Relaxed structures: P63/mmc Na3As(0001) on P-3m1 BaMg2As2(0001)

3 cells of Na3As(0001) on 4 of BaMg2As2(0001), with [01-10] along [11-20]; the film is strained by +3.0% and +3.0% in the plane and −0.7% along its normal. The learned potential PET-MAD placed the film on the substrate, for up to three pairs of terminations. DFT then relaxed up to 6 Å on each side of the interface, with the rest of the substrate held and the rest of the film rigid, and the same atoms of each slab alone.

The interface (39 As, 12 Ba, 24 Mg and 45 Na atoms), relaxed in r2SCAN+rVV10:
120
Lattice="8.9361 0 0 -4.468 7.7389 0 0 0 57.6" pbc="T T F"
Mg 2.23 1.292 7.14
Mg 6.698 1.292 7.14
Mg -0.004 5.161 7.14
Mg 4.464 5.161 7.14
As -0.003 2.58 7.717
As 4.465 2.58 7.717
As -2.237 6.449 7.717
As 2.231 6.449 7.717
Ba 0.002 0.005 9.914
Ba 4.47 0.005 9.914
Ba -2.232 3.874 9.914
Ba 2.236 3.874 9.914
As 2.234 1.29 12.02
As 6.702 1.29 12.02
As 0 5.159 12.02
As 4.468 5.159 12.02
Mg 0 2.58 12.819
Mg 4.468 2.58 12.819
Mg -2.234 6.449 12.819
Mg 2.234 6.449 12.819
Mg 2.234 1.29 14.716
Mg 6.702 1.29 14.716
Mg 0 5.159 14.716
Mg 4.468 5.159 14.716
As 0 2.58 15.514
As 4.468 2.58 15.514
As -2.234 6.449 15.514
As 2.234 6.449 15.514
Ba 0 0 17.632
Ba 4.468 0 17.632
Ba -2.234 3.869 17.632
Ba 2.234 3.869 17.632
As 2.234 1.29 19.749
As 6.702 1.29 19.749
As 0 5.159 19.749
As 4.468 5.159 19.749
Mg 0 2.58 20.547
Mg 4.468 2.58 20.547
Mg -2.234 6.449 20.547
Mg 2.234 6.449 20.547
Mg 2.234 1.29 22.445
Mg 6.702 1.29 22.445
Mg 0 5.159 22.445
Mg 4.468 5.159 22.445
As 0 2.58 23.243
As 4.468 2.58 23.243
As -2.234 6.449 23.243
As 2.234 6.449 23.243
Ba 2.162 3.898 25.339
Ba 0.023 7.693 25.291
Ba -2.144 3.924 25.36
Ba 4.444 7.73 25.437
As 4.399 5.072 27.211
As 2.303 1.163 27.539
As 6.856 1.458 27.583
Mg 4.487 2.607 27.768
As -0.085 5.3 27.82
Mg -2.574 6.167 28.464
Mg 0.378 2.777 28.566
Mg 0.845 7.545 28.855
Na 2.642 4.919 29.447
Na 6.587 3.271 29.937
Na 8.252 0.328 30.253
Na 2.617 0.837 30.318
Na -0.467 5.555 31.158
As 5.428 5.745 31.205
As 0.843 2.907 31.305
As 5.367 0.528 31.388
Na 3.919 3.149 31.84
Na 2.624 6.122 32.697
Na 7.208 2.478 32.832
Na 1.69 0.39 32.925
Na 5.606 5.34 34.137
Na 5.017 0.369 34.217
Na 1.007 3.328 34.18
As 2.37 0.433 35.744
Na 8.329 0.433 35.743
Na 3.861 3.012 35.743
As 6.839 3.013 35.744
Na -0.607 5.592 35.743
As 2.371 5.592 35.744
Na 5.35 0.432 37.254
Na 0.882 3.012 37.254
Na 5.35 5.592 37.254
Na 2.369 0.431 38.664
Na 6.837 3.01 38.664
Na 2.369 5.59 38.664
As 5.353 0.431 40.175
Na 8.327 0.429 40.171
As 0.885 3.011 40.175
Na 3.859 3.009 40.171
Na -0.609 5.589 40.171
As 5.353 5.59 40.175
Na 2.37 0.43 41.69
Na 6.838 3.01 41.69
Na 2.37 5.589 41.69
Na 5.351 0.431 43.1
Na 0.882 3.01 43.1
Na 5.351 5.59 43.1
As 2.37 0.433 44.613
Na 8.329 0.433 44.613
Na 3.861 3.012 44.613
As 6.839 3.013 44.613
Na -0.607 5.592 44.613
As 2.371 5.592 44.613
Na 5.336 0.431 46.139
Na 0.868 3.01 46.139
Na 5.336 5.59 46.139
Na 2.361 0.426 47.516
Na 6.829 3.005 47.516
Na 2.361 5.585 47.516
Na 8.328 0.428 49
Na 3.86 3.007 49
Na -0.608 5.587 49
As 5.354 0.431 49.104
As 0.886 3.01 49.104
As 5.354 5.59 49.104
Na 2.372 0.431 50.513
Na 6.84 3.011 50.513
Na 2.372 5.59 50.513

The strained slab of P63/mmc Na3As(0001) alone (15 As and 45 Na atoms), relaxed in r2SCAN+rVV10:
60
Lattice="8.9361 0 0 -4.468 7.7389 0 0 0 33.6" pbc="T T F"
Na 2.772 0.748 6.519
Na 6.367 3.201 6.509
Na 2.47 5.093 6.508
Na 8.341 0.437 7.19
As 5.433 0.499 7.86
As 0.917 2.933 7.861
As 5.281 5.627 7.861
Na -0.593 5.592 7.992
Na 3.876 3.02 8.532
Na 1.844 0.385 9.431
Na 7.176 2.579 9.418
Na 2.611 6.104 9.412
Na 5.081 0.432 10.78
Na 1.036 3.274 10.774
Na 5.506 5.362 10.777
As 2.38 0.446 12.322
Na 8.339 0.446 12.322
Na 3.871 3.025 12.322
As 6.849 3.026 12.322
Na -0.597 5.605 12.322
As 2.38 5.605 12.322
Na 5.36 0.445 13.832
Na 0.892 3.025 13.832
Na 5.36 5.605 13.832
Na 2.379 0.444 15.242
Na 6.847 3.023 15.242
Na 2.379 5.603 15.242
Na 8.337 0.443 16.749
Na 3.869 3.022 16.749
Na -0.599 5.602 16.749
As 5.363 0.444 16.753
As 0.895 3.024 16.753
As 5.363 5.603 16.753
Na 2.38 0.443 18.268
Na 6.848 3.023 18.268
Na 2.38 5.602 18.268
Na 5.36 0.444 19.678
Na 0.892 3.023 19.678
Na 5.36 5.603 19.678
As 2.38 0.446 21.191
Na 8.339 0.446 21.191
Na 3.871 3.025 21.191
As 6.849 3.026 21.191
Na -0.597 5.605 21.191
As 2.38 5.605 21.191
Na 5.346 0.444 22.717
Na 0.878 3.023 22.717
Na 5.346 5.603 22.717
Na 2.371 0.439 24.094
Na 6.839 3.018 24.094
Na 2.371 5.598 24.094
Na 8.338 0.441 25.578
Na 3.87 3.02 25.578
Na -0.598 5.6 25.578
As 5.364 0.444 25.683
As 0.896 3.023 25.683
As 5.364 5.603 25.683
Na 2.382 0.444 27.091
Na 6.85 3.024 27.091
Na 2.382 5.604 27.091
